Relaxed surfaces of SmPd2Ga2 (I4/mmm)

Miller indices refer to the conventional cell with roughly a = 4.2 Å, c = 10.4 Å. A slab's termination, or an adsorbate's site, needn't be the most stable one. Unless it was free, the lattice is the bulk crystal's, which may come from another functional.

A (103) slab (8 Ga, 8 Pd and 4 Sm atoms), relaxed in r2SCAN:
20
Lattice="4.2207 0 0 -2.1104 8.2088 0 0 0 24.8631" pbc="T T F"
Ga 0 7.446 8.019
Pd 2.11 1.719 8.069
Ga 0 2.796 8.529
Sm 2.11 5.191 8.648
Pd 0 0.12 9.076
Pd 0 6.665 10.453
Ga 0 4.152 10.722
Sm 2.11 1.766 11.038
Ga 2.11 7.524 11.46
Pd 2.11 5.016 11.778
Pd 0 3.334 13.085
Ga 0 0.826 13.403
Sm 0 6.584 13.825
Ga 2.11 4.198 14.141
Pd 2.11 1.685 14.41
Pd 0 0.021 15.787
Sm 0 3.159 16.215
Ga 2.11 5.554 16.334
Ga 2.11 0.904 16.844
Pd 0 6.631 16.794

A (103) slab with CO added as an adsorbate (1 C, 16 Ga, 1 O, 16 Pd and 8 Sm atoms), relaxed in r2SCAN with the first 20 atoms held:
42
Lattice="8.4415 0 0 -2.1104 8.2088 0 0 0 24.8631" pbc="T T F"
Pd 2.11 1.719 6.819
Pd 6.331 1.719 6.819
Ga 0 7.446 6.769
Ga 4.221 7.446 6.769
Ga 0 2.796 7.279
Ga 4.221 2.796 7.279
Sm 2.11 5.191 7.398
Sm 6.331 5.191 7.398
Pd 0 0.12 7.826
Pd 4.221 0.12 7.826
Pd 0 6.665 9.203
Pd 4.221 6.665 9.203
Ga 0 4.152 9.472
Ga 4.221 4.152 9.472
Sm 2.11 1.766 9.788
Sm 6.331 1.766 9.788
Ga 2.11 7.524 10.21
Ga 6.331 7.524 10.21
Pd 2.11 5.016 10.528
Pd 6.331 5.016 10.528
Pd 0.016 3.319 11.828
Pd 4.237 3.331 11.838
Ga 0.014 0.824 12.163
Ga 4.233 0.833 12.153
Sm 0.015 6.593 12.539
Sm 4.23 6.586 12.553
Ga 2.113 4.198 12.882
Ga 6.359 4.197 12.885
Pd 2.124 1.692 13.201
Pd 6.344 1.688 13.184
Pd 0.054 0.02 14.536
Pd 4.202 0.027 14.525
Sm 0.013 3.171 14.963
Sm 4.232 3.195 14.954
Ga 2.052 5.673 14.969
Ga 6.421 5.663 14.984
Pd 4.236 6.587 15.482
Ga 2.133 0.882 15.641
Ga 6.346 0.862 15.575
Pd 0.017 6.6 15.956
C 0.022 6.427 17.887
O 0.024 6.247 19.015

A (103) slab with CO added as an adsorbate (1 C, 16 Ga, 1 O, 16 Pd and 8 Sm atoms), relaxed in r2SCAN with the first 20 atoms held:
42
Lattice="8.4415 0 0 -2.1104 8.2088 0 0 0 24.8631" pbc="T T F"
Pd 2.11 1.719 6.819
Pd 6.331 1.719 6.819
Ga 0 7.446 6.769
Ga 4.221 7.446 6.769
Ga 0 2.796 7.279
Ga 4.221 2.796 7.279
Sm 2.11 5.191 7.398
Sm 6.331 5.191 7.398
Pd 0 0.12 7.826
Pd 4.221 0.12 7.826
Pd 0 6.665 9.203
Pd 4.221 6.665 9.203
Ga 0 4.152 9.472
Ga 4.221 4.152 9.472
Sm 2.11 1.766 9.788
Sm 6.331 1.766 9.788
Ga 2.11 7.524 10.21
Ga 6.331 7.524 10.21
Pd 2.11 5.016 10.528
Pd 6.331 5.016 10.528
Pd 0.009 3.381 11.874
Pd 4.236 3.383 11.867
Ga 0.006 0.872 12.142
Ga 4.247 0.878 12.131
Sm 4.225 6.603 12.538
Sm 0.032 6.613 12.571
Ga 2.117 4.249 12.908
Ga 6.338 4.272 12.904
Pd 2.135 1.747 13.118
Pd 6.348 1.774 13.156
Pd 0.049 0.209 14.542
Pd 4.291 0.152 14.517
Ga 6.369 5.807 14.936
Ga 2.17 5.705 15.029
Sm 4.16 3.307 15.132
Sm 0.006 3.377 15.124
Ga 2.2 1.041 15.55
Pd 0.06 6.773 15.505
Pd 4.262 6.773 15.526
Ga 6.379 1.039 15.58
C 2.216 3.277 16.496
O 1.203 3.357 17.181

A (103) slab with CO added as an adsorbate (1 C, 16 Ga, 1 O, 16 Pd and 8 Sm atoms), relaxed in r2SCAN with the first 20 atoms held:
42
Lattice="8.4415 0 0 -2.1104 8.2088 0 0 0 24.8631" pbc="T T F"
Pd 2.11 1.719 6.819
Pd 6.331 1.719 6.819
Ga 0 7.446 6.769
Ga 4.221 7.446 6.769
Ga 0 2.796 7.279
Ga 4.221 2.796 7.279
Sm 2.11 5.191 7.398
Sm 6.331 5.191 7.398
Pd 0 0.12 7.826
Pd 4.221 0.12 7.826
Pd 0 6.665 9.203
Pd 4.221 6.665 9.203
Ga 0 4.152 9.472
Ga 4.221 4.152 9.472
Sm 2.11 1.766 9.788
Sm 6.331 1.766 9.788
Ga 2.11 7.524 10.21
Ga 6.331 7.524 10.21
Pd 2.11 5.016 10.528
Pd 6.331 5.016 10.528
Pd 0.018 3.306 11.828
Pd 4.235 3.319 11.832
Ga 0.015 0.814 12.18
Ga 4.233 0.826 12.187
Sm 0.016 6.574 12.527
Sm 4.231 6.588 12.521
Ga 2.113 4.185 12.875
Ga 6.358 4.186 12.877
Pd 2.12 1.692 13.213
Pd 6.35 1.697 13.2
Pd 0.046 0.063 14.568
Pd 4.206 0.051 14.574
Ga 2.144 5.697 14.876
Ga 6.331 5.717 14.865
Sm 4.225 3.188 14.954
Sm 0.02 3.276 15.074
Pd 4.235 6.657 15.544
Ga 2.125 0.886 15.645
Ga 6.352 0.925 15.612
Pd 0.016 6.533 15.732
C 0.022 4.824 17.114
O 0.022 5.242 18.195
